Relaxed point defects in C6SH4Br2 (P21/c)

Each is one defect in a periodic cell, named by the atoms that it adds and removes. Nearby atoms may have rearranged, and its site needn't be the most stable one. Unless it was free, the lattice is the bulk crystal's, which may come from another functional.

One C vacancy (Br24C71H48S12, charge +2), loosely relaxed in r2SCAN+rVV10:
155
Lattice="0 -11.7668 0 -12.2536 0 -0.5214 0.5947 0 -15.4606" pbc="T T T"
C -9.706 -4.495 -15.856
C -7.562 -11.225 -15.754
C -9.756 -0.502 -15.826
C -7.285 -7.168 -15.655
C -3.617 -4.544 -15.628
C -3.619 -0.336 -15.597
C -1.03 -7.355 -15.47
C -1.433 -3.466 -15.53
H -4.472 -4.98 -15.123
H -4.478 -0.738 -15.071
H -0.532 -10.726 -15.028
C -2.271 -7.914 -15.027
H -0.599 -3.064 -14.963
C -2.515 -11.607 -14.889
C -2.542 -4.034 -14.887
H -0.21 -7.035 -14.844
C -9.547 -8.364 -14.518
C -9.685 -4.45 -14.472
C -7.551 -3.414 -14.472
C -7.602 -11.29 -14.37
C -9.726 -0.568 -14.441
C -7.468 -7.193 -14.282
Br -11.054 -9.158 -13.689
C -8.588 -7.782 -13.697
C -8.627 -3.919 -13.747
C -8.668 -0.086 -13.68
S -2.79 -8.198 -13.464
Br -11.162 -5.178 -13.513
Br -6.095 -2.687 -13.507
Br -11.218 -1.302 -13.519
Br -6.173 -10.548 -13.367
S -2.595 -11.619 -13.145
Br -6.157 -6.464 -13.142
S -2.667 -4.111 -13.142
H -1.286 -11.385 -12.921
H -1.398 -3.754 -12.868
H -1.674 -7.792 -12.809
H -8.631 -3.9 -12.663
H -8.702 -7.801 -12.618
H -8.676 -0.136 -12.597
H -2.854 -5.946 -11.117
H -2.704 -2.063 -11.064
H -2.748 -9.937 -10.988
H -10.093 -9.326 -10.765
H -10.138 -5.404 -10.813
H -10.004 -1.595 -10.758
S -8.859 -9.831 -10.601
S -8.914 -5.919 -10.618
S -8.755 -2.029 -10.517
Br -5.267 -8.629 -10.276
Br -0.319 -7.193 -10.296
Br -5.338 -4.636 -10.263
Br -5.251 -0.801 -10.323
Br -0.181 -3.253 -10.117
Br -0.206 -11.086 -10.05
C -2.835 -5.924 -10.035
C -2.727 -2.027 -9.982
C -2.756 -9.867 -9.908
C -1.771 -6.444 -9.313
C -3.874 -5.355 -9.307
C -3.812 -1.487 -9.301
C -3.833 -9.305 -9.234
C -1.683 -2.516 -9.209
C -1.704 -10.345 -9.14
C -8.961 -5.889 -8.87
H -6.943 -10.791 -8.751
C -8.877 -9.819 -8.849
C -8.862 -1.994 -8.768
H -7.004 -6.805 -8.711
H -10.923 -4.979 -8.709
H -10.818 -1.056 -8.661
H -10.804 -8.842 -8.63
H -6.921 -2.929 -8.553
C -7.768 -10.367 -8.19
C -7.852 -6.388 -8.177
C -10.061 -5.369 -8.178
C -9.949 -9.28 -8.126
C -9.977 -1.461 -8.108
C -7.78 -2.506 -8.042
C -3.884 -9.222 -7.853
C -1.713 -6.426 -7.929
C -3.877 -5.306 -7.924
C -3.874 -1.437 -7.919
C -1.697 -10.289 -7.756
C -1.681 -2.484 -7.824
H -4.736 -8.769 -7.357
H -0.867 -6.853 -7.401
H -4.702 -4.851 -7.386
H -4.736 -1.006 -7.422
H -0.844 -2.882 -7.26
H -0.86 -10.682 -7.189
C -2.789 -5.856 -7.233
C -2.796 -1.938 -7.178
C -2.806 -9.724 -7.112
C -7.76 -10.375 -6.806
C -7.864 -6.341 -6.795
C -10.011 -5.346 -6.795
C -9.882 -9.314 -6.743
C -7.833 -2.471 -6.659
C -9.969 -1.447 -6.723
C -8.809 -9.86 -6.055
C -8.928 -5.819 -6.07
C -8.916 -1.941 -5.966
Br -6.278 -11.118 -5.891
Br -6.368 -6.99 -5.832
Br -11.501 -4.641 -5.844
Br -11.469 -0.717 -5.801
Br -11.313 -8.583 -5.719
Br -6.378 -3.152 -5.655
S -2.842 -5.803 -5.484
S -2.898 -9.614 -5.365
S -2.91 -1.863 -5.43
H -1.703 -6.484 -5.278
H -1.672 -2.322 -5.175
H -1.698 -10.162 -5.11
H -8.79 -9.912 -4.975
H -8.904 -5.771 -4.988
H -8.93 -1.918 -4.884
H -3.065 -11.61 -3.315
H -3.057 -3.866 -3.309
H -10.411 -4.305 -3.057
H -9.385 -8.903 -2.977
H -10.423 -0.273 -3.02
Br -6.676 -9.127 -2.939
H -3.383 -7.804 -2.854
S -9.187 -11.568 -2.776
S -9.106 -4.06 -2.838
S -8.516 -7.862 -2.703
Br -5.587 -5.143 -2.594
Br -0.476 -6.588 -2.529
Br -5.627 -1.012 -2.519
Br -0.505 -10.433 -2.433
Br -0.545 -2.654 -2.366
C -3.076 -11.604 -2.231
C -3.075 -3.914 -2.226
C -3.059 -7.783 -1.82
C -2.006 -11.121 -1.492
C -4.154 -4.471 -1.55
C -2.031 -3.42 -1.453
C -4.169 -0.328 -1.521
C -1.749 -7.269 -1.367
H -10.705 -8.944 -1.063
C -9.195 -3.988 -1.088
C -9.25 -11.709 -1.021
C -8.838 -7.822 -0.971
H -11.146 -4.923 -0.925
H -7.261 -3.025 -0.935
H -11.203 -0.881 -0.92
H -7.303 -10.788 -0.795
H -4.722 -8.62 -0.654
C -3.735 -8.18 -0.717
H -7.011 -6.696 -0.642
C -9.981 -8.43 -0.437
C -8.108 -3.437 -0.398
C -1.989 -11.105 -0.106

One C vacancy (Br24C71H48S12, charge -2), loosely relaxed in r2SCAN+rVV10:
155
Lattice="0 -11.7668 0 -12.2536 0 -0.5214 0.5947 0 -15.4606" pbc="T T T"
C -7.291 -11.268 -15.753
C -1.45 -7.387 -15.532
C -3.84 -0.764 -15.332
H -4.328 -9.187 -15.16
H -4.401 -4.958 -15.177
H -0.631 -6.963 -14.962
C -2.538 -3.877 -14.95
H -0.67 -2.778 -15.031
C -2.501 -8.059 -14.902
H -4.684 -1.226 -14.846
C -7.62 -7.476 -14.668
C -2.65 -0.282 -14.733
C -9.758 -8.483 -14.592
C -9.802 -4.515 -14.569
C -9.579 -0.555 -14.6
C -7.406 -11.404 -14.38
C -7.627 -3.586 -14.436
C -8.64 -8.033 -13.907
Br -6.075 -6.85 -13.752
C -8.729 -4.124 -13.785
Br -11.167 -1.226 -13.784
C -8.529 -0.184 -13.772
Br -11.349 -5.19 -13.69
Br -11.181 -9.222 -13.569
Br -6.168 -3.03 -13.374
Br -6.013 -10.778 -13.261
S -2.592 -8.207 -13.151
S -2.605 -3.998 -13.196
H -1.886 -2.876 -12.959
S -2.364 -0.412 -13.003
H -1.627 -11.064 -12.853
H -1.406 -7.638 -12.881
H -8.552 -8.114 -12.831
H -8.748 -4.223 -12.708
H -8.585 -0.307 -12.698
H -2.792 -6.151 -11.078
H -9.78 -9.623 -11.021
H -2.715 -10.162 -10.894
H -9.981 -5.661 -10.896
H -2.807 -2.259 -10.938
H -10.002 -1.723 -10.819
S -8.604 -10.175 -10.677
S -8.8 -6.232 -10.604
S -8.827 -2.323 -10.561
Br -5.328 -4.857 -10.373
Br -5.208 -8.777 -10.167
Br -5.321 -0.933 -10.248
Br -0.233 -7.243 -10.109
Br -0.13 -11.199 -9.983
C -2.79 -6.04 -10.001
Br -0.228 -3.313 -9.989
C -2.795 -2.137 -9.864
C -2.684 -10.015 -9.82
C -3.861 -5.456 -9.335
C -1.726 -6.467 -9.222
C -3.855 -1.531 -9.202
C -1.606 -10.432 -9.053
C -3.731 -9.403 -9.142
C -1.715 -2.535 -9.091
H -10.648 -8.902 -8.986
C -8.746 -9.934 -8.948
C -8.861 -5.98 -8.868
H -10.789 -4.99 -8.805
C -8.849 -2.108 -8.82
H -10.765 -1.102 -8.7
H -6.865 -10.936 -8.583
H -6.949 -6.955 -8.599
H -6.931 -3.085 -8.614
C -9.839 -9.284 -8.373
C -9.942 -5.358 -8.235
C -9.91 -1.485 -8.153
C -7.707 -10.416 -8.142
C -7.779 -6.451 -8.116
C -7.748 -2.591 -8.1
C -3.887 -5.299 -7.96
C -3.73 -9.233 -7.768
C -1.693 -6.332 -7.844
C -3.86 -1.332 -7.832
C -1.542 -10.287 -7.676
C -1.663 -2.363 -7.717
H -4.737 -4.833 -7.472
H -4.565 -8.751 -7.271
H -0.839 -6.684 -7.276
H -4.697 -0.841 -7.347
C -2.791 -5.742 -7.209
H -0.678 -10.632 -7.119
H -0.8 -2.692 -7.15
C -2.754 -1.755 -7.082
C -2.626 -9.681 -7.026
C -9.862 -9.122 -6.997
C -9.907 -5.224 -6.856
C -7.779 -10.226 -6.772
C -9.836 -1.351 -6.775
C -7.801 -6.293 -6.74
C -7.73 -2.432 -6.724
C -8.848 -9.577 -6.164
Br -11.366 -8.277 -6.211
C -8.854 -5.674 -6.075
Br -11.402 -4.456 -5.962
C -8.757 -1.808 -6.03
Br -11.222 -0.482 -5.806
Br -6.375 -10.874 -5.673
Br -6.369 -6.971 -5.7
Br -6.255 -3.079 -5.718
S -2.867 -5.512 -5.474
S -2.815 -1.48 -5.354
S -2.691 -9.418 -5.299
H -1.713 -6.128 -5.171
H -8.887 -9.438 -5.089
H -1.576 -1.923 -5.075
H -8.857 -5.574 -4.997
H -8.715 -1.673 -4.955
H -1.534 -10.005 -4.916
H -3.11 -3.671 -3.358
H -3.163 -7.603 -3.289
H -10.581 -8.556 -3.16
H -10.163 -11.22 -3.062
H -10.431 -4.028 -3.112
S -9.513 -7.699 -2.984
S -9.148 -3.709 -2.855
S -8.828 -11.476 -2.838
Br 0.008 -10.213 -2.741
Br -5.603 -9.084 -2.576
Br -5.576 -5.122 -2.596
Br -5.503 -1.128 -2.567
H -2.622 -11.445 -2.475
Br -0.606 -2.413 -2.415
Br -0.648 -6.398 -2.343
C -3.104 -3.749 -2.278
C -3.135 -7.746 -2.217
C -4.152 -8.42 -1.554
C -4.135 -4.381 -1.601
C -3.01 -11.743 -1.51
C -2.088 -7.263 -1.451
C -2.082 -3.202 -1.514
C -9.428 -7.852 -1.242
H -7.463 -6.948 -1.154
C -4.253 -0.571 -1.246
C -8.963 -11.658 -1.099
H -11.253 -4.722 -1.069
C -9.258 -3.869 -1.111
H -10.983 -0.679 -1.132
H -11.369 -8.794 -1.009
H -7.29 -3.005 -0.832
H -6.989 -10.854 -0.739
C -8.284 -7.372 -0.587
C -10.486 -8.408 -0.507
C -10.395 -4.402 -0.489
C -10.131 -0.407 -0.518
C -8.159 -3.446 -0.353
C -2.363 -11.581 -0.272
C -4.143 -8.609 -0.183
C -4.168 -4.47 -0.217
H -1.388 -11.136 -0.113
C -2.064 -3.248 -0.132

One C vacancy (Br24C71H48S12, charge +1, atomic moments summing to 0.7 μB), loosely relaxed in r2SCAN+rVV10:
155
Lattice="0 -11.7668 0 -12.2536 0 -0.5214 0.5947 0 -15.4606" pbc="T T T"
C -9.587 -8.397 -15.851
C -9.694 -4.429 -15.878
C -9.716 -0.477 -15.877
C -7.527 -11.186 -15.788
C -7.437 -7.24 -15.705
C -3.609 -4.549 -15.615
C -3.616 -0.382 -15.582
C -0.987 -7.344 -15.454
C -1.431 -3.462 -15.515
H -4.463 -4.995 -15.116
H -0.567 -10.679 -15.035
C -2.233 -7.884 -15.005
H -4.463 -0.801 -15.049
C -2.525 -11.612 -14.884
C -2.537 -4.036 -14.873
H -0.6 -3.057 -14.947
H -0.16 -7.031 -14.834
C -9.648 -8.373 -14.466
C -9.674 -4.424 -14.492
C -7.542 -3.395 -14.461
C -9.7 -0.534 -14.492
C -7.577 -11.258 -14.405
C -7.554 -7.255 -14.324
C -8.618 -3.917 -13.75
C -8.648 -7.82 -13.678
C -8.649 -0.055 -13.723
Br -11.134 -9.161 -13.574
Br -11.202 -1.275 -13.581
Br -11.158 -5.16 -13.548
Br -6.087 -2.694 -13.473
Br -6.148 -10.536 -13.385
S -2.756 -8.154 -13.442
Br -6.159 -6.542 -13.263
S -2.599 -11.606 -13.136
S -2.663 -4.116 -13.127
H -1.288 -11.363 -12.928
H -1.387 -3.778 -12.857
H -1.628 -7.773 -12.791
H -8.624 -3.929 -12.666
H -8.706 -7.836 -12.596
H -8.662 -0.111 -12.641
H -2.846 -5.941 -11.091
H -2.686 -2.062 -11.072
H -2.742 -9.93 -10.987
H -10.062 -9.265 -10.786
H -10.08 -5.404 -10.822
H -9.986 -1.547 -10.774
S -8.871 -9.862 -10.621
S -8.868 -5.938 -10.601
S -8.753 -2.023 -10.528
Br -5.261 -8.627 -10.277
Br -0.305 -7.174 -10.271
Br -5.345 -4.663 -10.252
Br -5.235 -0.809 -10.336
Br -0.202 -11.085 -10.054
Br -0.162 -3.246 -10.129
C -2.828 -5.921 -10.009
C -2.712 -2.03 -9.99
C -2.751 -9.864 -9.906
C -1.76 -6.435 -9.288
C -3.877 -5.366 -9.285
C -3.799 -1.495 -9.31
C -3.828 -9.302 -9.232
C -1.669 -2.521 -9.218
C -1.699 -10.345 -9.141
C -8.884 -9.842 -8.87
C -8.941 -5.891 -8.853
H -6.958 -10.827 -8.777
C -8.868 -1.989 -8.78
H -6.997 -6.825 -8.666
H -10.898 -4.964 -8.719
H -10.819 -1.044 -8.672
H -10.812 -8.873 -8.645
H -6.932 -2.934 -8.562
C -7.777 -10.393 -8.214
C -10.047 -5.362 -8.177
C -9.951 -9.301 -8.143
C -7.847 -6.398 -8.144
C -7.789 -2.507 -8.053
C -9.981 -1.454 -8.119
C -3.879 -9.222 -7.851
C -1.707 -6.422 -7.904
C -3.884 -5.327 -7.901
C -3.865 -1.449 -7.927
C -1.692 -10.291 -7.757
C -1.67 -2.493 -7.833
H -4.731 -8.77 -7.353
H -0.857 -6.842 -7.375
H -4.719 -4.89 -7.363
H -4.728 -1.018 -7.431
H -0.834 -2.892 -7.269
H -0.855 -10.686 -7.191
C -2.791 -5.867 -7.209
C -2.788 -1.951 -7.187
C -2.801 -9.727 -7.111
C -7.756 -10.382 -6.829
C -9.872 -9.315 -6.759
C -7.875 -6.354 -6.76
C -10.017 -5.343 -6.792
C -7.843 -2.471 -6.669
C -9.974 -1.442 -6.733
C -8.789 -9.842 -6.071
C -8.949 -5.826 -6.052
C -8.923 -1.938 -5.975
Br -6.273 -11.116 -5.914
Br -11.52 -4.645 -5.855
Br -11.32 -8.59 -5.754
Br -6.415 -7.038 -5.768
Br -11.475 -0.709 -5.815
Br -6.393 -3.157 -5.663
S -2.85 -5.82 -5.461
S -2.898 -9.632 -5.364
S -2.908 -1.88 -5.439
H -1.721 -6.514 -5.255
H -1.672 -2.342 -5.181
H -1.687 -10.161 -5.118
H -8.735 -9.842 -4.991
H -8.946 -5.798 -4.969
H -8.937 -1.91 -4.892
H -3.075 -11.67 -3.306
H -3.053 -3.858 -3.293
H -10.351 -4.278 -3.08
H -10.349 -0.29 -3.06
H -9.361 -9.097 -2.922
S -9.121 -11.568 -2.818
Br -6.367 -9.103 -2.79
H -3.361 -7.793 -2.831
S -9.079 -3.906 -2.847
S -8.844 -7.85 -2.744
Br -5.578 -5.165 -2.57
Br -0.434 -6.586 -2.517
Br -5.591 -1.146 -2.492
Br -0.53 -10.43 -2.438
Br -0.541 -2.65 -2.348
C -3.085 -11.648 -2.222
C -3.072 -3.911 -2.211
C -3.025 -7.764 -1.802
C -2.026 -11.128 -1.494
C -4.15 -4.473 -1.537
C -4.166 -0.393 -1.507
C -1.707 -7.259 -1.352
C -2.028 -3.415 -1.439
C -9.204 -11.682 -1.063
C -9.182 -3.904 -1.095
H -10.964 -8.859 -0.984
C -9.049 -7.837 -0.99
H -11.132 -4.843 -0.959
H -11.155 -0.863 -0.978
H -7.245 -2.954 -0.908
H -7.281 -10.721 -0.832
C -3.7 -8.148 -0.697
H -7.156 -6.825 -0.73
H -4.697 -8.568 -0.645
C -8.096 -3.378 -0.386
C -2.012 -11.091 -0.108

One C vacancy (Br24C71H48S12, charge -1, atomic moments summing to 0.6 μB), loosely relaxed in r2SCAN+rVV10:
155
Lattice="0 -11.7668 0 -12.2536 0 -0.5214 0.5947 0 -15.4606" pbc="T T T"
C -7.366 -11.229 -15.754
C -7.538 -3.431 -15.795
C -3.613 -8.464 -15.618
C -3.563 -4.471 -15.628
C -1.454 -7.352 -15.519
C -1.413 -3.343 -15.534
C -3.926 -0.798 -15.462
H -4.439 -8.963 -15.124
H -4.399 -4.954 -15.135
H -0.614 -6.96 -14.955
H -0.58 -2.938 -14.968
H -4.74 -1.286 -14.951
C -2.538 -7.959 -14.879
C -2.494 -3.951 -14.89
C -2.765 -0.223 -14.876
C -9.769 -8.509 -14.566
C -7.655 -7.459 -14.619
C -9.749 -4.546 -14.564
C -9.581 -0.572 -14.557
C -7.436 -11.37 -14.377
C -7.607 -3.56 -14.417
C -8.671 -8.032 -13.864
C -8.699 -4.12 -13.767
Br -6.148 -6.795 -13.663
Br -11.272 -5.271 -13.681
Br -11.101 -1.327 -13.682
C -8.533 -0.171 -13.742
Br -11.211 -9.254 -13.562
Br -6.021 -10.705 -13.305
Br -6.169 -2.964 -13.343
H -1.274 -11.337 -13.244
S -2.456 -0.211 -13.188
S -2.64 -8.094 -13.131
S -2.58 -4.096 -13.141
H -1.405 -7.639 -12.863
H -1.463 -3.404 -12.87
H -8.604 -8.106 -12.786
H -8.721 -4.213 -12.689
H -8.558 -0.288 -12.666
H -2.782 -6.145 -11.059
H -9.811 -9.599 -10.983
H -2.81 -2.248 -10.996
H -2.732 -10.085 -10.926
H -9.979 -5.673 -10.878
H -9.998 -1.684 -10.794
S -8.635 -10.163 -10.658
S -8.785 -6.218 -10.591
S -8.834 -2.305 -10.544
Br -5.309 -4.847 -10.35
Br -5.298 -0.91 -10.275
Br -5.227 -8.751 -10.171
Br -0.223 -7.232 -10.097
Br -0.226 -3.312 -10.078
Br -0.164 -11.181 -10.039
C -2.779 -6.032 -9.981
C -2.783 -2.124 -9.921
C -2.707 -9.974 -9.848
C -3.846 -5.449 -9.31
C -3.752 -9.375 -9.155
C -1.715 -6.46 -9.202
C -1.702 -2.536 -9.157
C -3.835 -1.523 -9.241
C -1.629 -10.412 -9.092
C -8.758 -9.928 -8.926
H -10.669 -8.909 -8.942
C -8.855 -5.975 -8.855
H -10.789 -4.994 -8.798
C -8.853 -2.091 -8.803
H -10.77 -1.087 -8.68
H -6.863 -10.916 -8.587
H -6.936 -6.943 -8.587
H -6.931 -3.071 -8.605
C -9.85 -9.286 -8.339
C -9.942 -5.358 -8.226
C -7.706 -10.406 -8.136
C -7.771 -6.445 -8.105
C -7.748 -2.577 -8.092
C -9.915 -1.471 -8.135
C -3.877 -5.298 -7.934
C -3.834 -1.342 -7.869
C -3.749 -9.223 -7.779
C -1.682 -6.334 -7.823
C -1.64 -2.384 -7.781
C -1.564 -10.286 -7.713
H -4.727 -4.835 -7.445
H -4.665 -0.852 -7.373
H -4.582 -8.748 -7.272
H -0.829 -6.691 -7.257
H -0.701 -10.644 -7.161
C -2.782 -5.748 -7.186
H -0.774 -2.726 -7.225
C -2.725 -1.781 -7.132
C -2.643 -9.686 -7.049
C -9.859 -9.126 -6.962
C -7.77 -10.221 -6.765
C -9.91 -5.226 -6.846
C -9.839 -1.339 -6.756
C -7.8 -6.287 -6.729
C -7.733 -2.422 -6.716
Br -11.357 -8.294 -6.156
C -8.835 -9.579 -6.142
C -8.857 -5.676 -6.065
Br -11.409 -4.46 -5.956
C -8.759 -1.802 -6.017
Br -11.233 -0.479 -5.792
Br -6.346 -10.861 -5.685
Br -6.366 -6.952 -5.687
Br -6.259 -3.072 -5.716
S -2.857 -5.536 -5.449
S -2.763 -1.535 -5.401
S -2.694 -9.445 -5.317
H -1.689 -6.132 -5.157
H -1.502 -1.934 -5.157
H -8.861 -9.444 -5.066
H -1.527 -10.03 -4.968
H -8.863 -5.581 -4.986
H -8.722 -1.672 -4.941
H -3.143 -7.61 -3.286
H -3.077 -3.644 -3.303
H -10.55 -8.57 -3.131
H -10.326 -4.186 -3.124
H -10.25 -11.252 -3.028
S -9.495 -7.719 -2.954
S -8.908 -11.497 -2.814
S -9.09 -3.742 -2.84
Br -0.048 -10.256 -2.673
Br -5.581 -1.151 -2.669
H -2.763 -11.4 -2.626
Br -5.628 -9.007 -2.55
Br -5.565 -5.044 -2.569
Br -0.616 -6.438 -2.339
Br -0.556 -2.442 -2.338
C -3.136 -7.713 -2.209
C -3.076 -3.741 -2.224
C -3.121 -11.681 -1.645
C -4.184 -8.324 -1.534
C -4.122 -4.354 -1.546
C -2.027 -3.255 -1.456
C -2.08 -7.247 -1.44
C -4.367 -0.601 -1.356
C -9.424 -7.859 -1.207
C -9.04 -11.656 -1.079
H -7.482 -6.91 -1.095
H -11.18 -4.809 -1.068
C -9.214 -3.889 -1.1
H -11.022 -0.765 -1.073
H -11.342 -8.843 -0.999
H -7.096 -10.767 -0.758
H -7.27 -2.979 -0.812
C -10.475 -8.441 -0.482
C -8.297 -7.36 -0.539
C -10.34 -4.449 -0.484
C -10.177 -0.447 -0.475
C -2.497 -11.462 -0.45
H -1.544 -10.97 -0.303

One C vacancy (Br24C71H48S12, charge -3, atomic moments summing to 0.7 μB), loosely relaxed in r2SCAN+rVV10:
155
Lattice="0 -11.7668 0 -12.2536 0 -0.5214 0.5947 0 -15.4606" pbc="T T T"
C -7.289 -11.265 -15.751
C -3.534 -8.592 -15.533
C -1.411 -7.412 -15.418
C -3.841 -0.744 -15.363
H -4.37 -5.003 -15.133
H -4.323 -9.156 -15.049
H -0.634 -2.837 -15.011
C -2.503 -3.932 -14.909
H -4.69 -1.179 -14.861
C -9.789 -8.626 -14.759
C -2.474 -8.064 -14.787
H -0.579 -7.013 -14.85
C -2.642 -0.301 -14.754
C -7.697 -7.521 -14.709
C -9.709 -4.54 -14.607
C -9.543 -0.655 -14.623
C -7.555 -3.574 -14.469
C -7.407 -11.433 -14.381
C -8.717 -8.156 -14.009
Br -11.22 -9.516 -13.877
C -8.638 -4.147 -13.819
Br -11.12 -1.355 -13.825
C -8.511 -0.26 -13.785
Br -6.209 -6.878 -13.715
Br -11.188 -5.309 -13.71
Br -6.097 -3.019 -13.397
Br -6.049 -10.768 -13.233
S -2.554 -4.09 -13.165
S -2.585 -8.217 -13.039
S -2.282 -0.413 -13.049
H -8.667 -8.281 -12.934
H -1.484 -3.315 -12.906
H -2.107 -10.863 -12.747
H -1.356 -7.769 -12.703
H -8.646 -4.286 -12.744
H -8.577 -0.383 -12.712
H -10.053 -9.298 -10.991
H -2.822 -6.128 -11.007
H -2.795 -2.213 -10.978
S -8.971 -10.094 -10.751
H -2.731 -10.098 -10.815
H -9.906 -6.448 -10.849
H -10.002 -1.743 -10.83
S -8.568 -6.226 -10.613
S -8.791 -2.272 -10.582
Br 0.312 -7.427 -10.432
Br -5.335 -4.75 -10.325
Br -5.281 -0.856 -10.262
Br -5.235 -8.714 -10.125
Br -0.246 -3.358 -10.022
Br -0.195 -11.213 -9.856
C -2.827 -6.012 -9.927
C -2.783 -2.111 -9.9
C -2.722 -9.957 -9.742
C -3.879 -5.392 -9.263
C -3.829 -1.493 -9.227
C -3.773 -9.335 -9.082
C -1.811 -6.458 -9.117
C -1.717 -2.544 -9.127
C -1.66 -10.395 -8.963
C -8.955 -9.861 -9.015
H -10.844 -8.806 -8.942
C -8.724 -5.994 -8.873
H -10.693 -5.092 -8.914
H -7.058 -10.871 -8.764
C -8.833 -2.085 -8.837
H -10.771 -1.116 -8.728
H -6.896 -3.031 -8.627
H -6.801 -6.912 -8.51
C -10.009 -9.205 -8.374
C -7.875 -10.355 -8.273
C -9.857 -5.401 -8.296
C -9.913 -1.487 -8.179
C -7.659 -6.416 -8.07
C -7.725 -2.552 -8.118
C -3.916 -5.229 -7.885
C -3.837 -1.306 -7.856
C -1.754 -6.324 -7.755
C -1.667 -2.384 -7.75
C -3.791 -9.154 -7.71
C -1.622 -10.246 -7.585
H -4.758 -4.742 -7.408
H -4.666 -0.804 -7.37
H -4.622 -8.653 -7.227
H -0.91 -6.696 -7.181
H -0.813 -2.74 -7.187
C -2.836 -5.694 -7.123
C -2.743 -1.759 -7.109
H -0.776 -10.611 -7.012
C -2.705 -9.623 -6.956
C -9.954 -9.049 -7
C -7.874 -10.172 -6.899
C -9.88 -5.235 -6.921
C -9.847 -1.354 -6.801
C -7.75 -6.239 -6.7
C -7.721 -2.396 -6.742
C -8.9 -9.519 -6.226
Br -11.41 -8.189 -6.133
C -8.841 -5.634 -6.092
Br -11.419 -4.474 -6.095
C -8.763 -1.792 -6.053
Br -6.428 -10.825 -5.856
Br -11.245 -0.502 -5.836
Br -6.245 -2.997 -5.718
Br -6.36 -6.894 -5.581
S -2.885 -5.44 -5.383
S -2.793 -1.483 -5.38
H -8.875 -9.386 -5.151
S -2.803 -9.382 -5.226
H -1.791 -6.164 -5.09
H -1.584 -1.995 -5.098
H -8.893 -5.506 -5.018
H -8.727 -1.65 -4.979
H -1.636 -9.954 -4.835
H -10.513 -8.483 -3.287
H -3.13 -3.641 -3.322
H -3.136 -7.58 -3.178
H -10.143 -11.176 -3.059
S -9.462 -7.623 -3.078
H -10.372 -3.991 -3.144
S -9.102 -3.638 -2.882
S -8.807 -11.422 -2.843
Br 0.017 -10.259 -2.785
Br -5.574 -5.093 -2.558
Br -5.508 -1.099 -2.599
H -2.6 -11.488 -2.513
Br -5.588 -9.041 -2.47
Br -0.592 -2.442 -2.395
Br -0.606 -6.422 -2.233
C -3.114 -3.737 -2.244
C -3.109 -7.73 -2.107
C -4.137 -4.37 -1.554
C -2.993 -11.76 -1.543
C -2.074 -3.22 -1.485
C -4.131 -8.395 -1.442
C -9.41 -7.84 -1.343
C -2.054 -7.273 -1.336
C -4.251 -0.559 -1.273
H -11.304 -8.879 -1.223
H -10.937 -0.765 -1.164
C -8.953 -11.667 -1.102
H -7.489 -6.866 -1.137
H -11.174 -4.725 -1.105
C -9.198 -3.829 -1.139
H -7.242 -2.935 -0.859
H -7.002 -10.806 -0.722
C -10.458 -8.477 -0.673
C -8.31 -7.354 -0.624
C -10.319 -4.396 -0.524
C -10.099 -0.481 -0.537
C -8.099 -3.403 -0.383
C -2.353 -11.608 -0.298
H -1.366 -11.184 -0.156
C -4.15 -4.494 -0.176
C -2.043 -3.29 -0.103
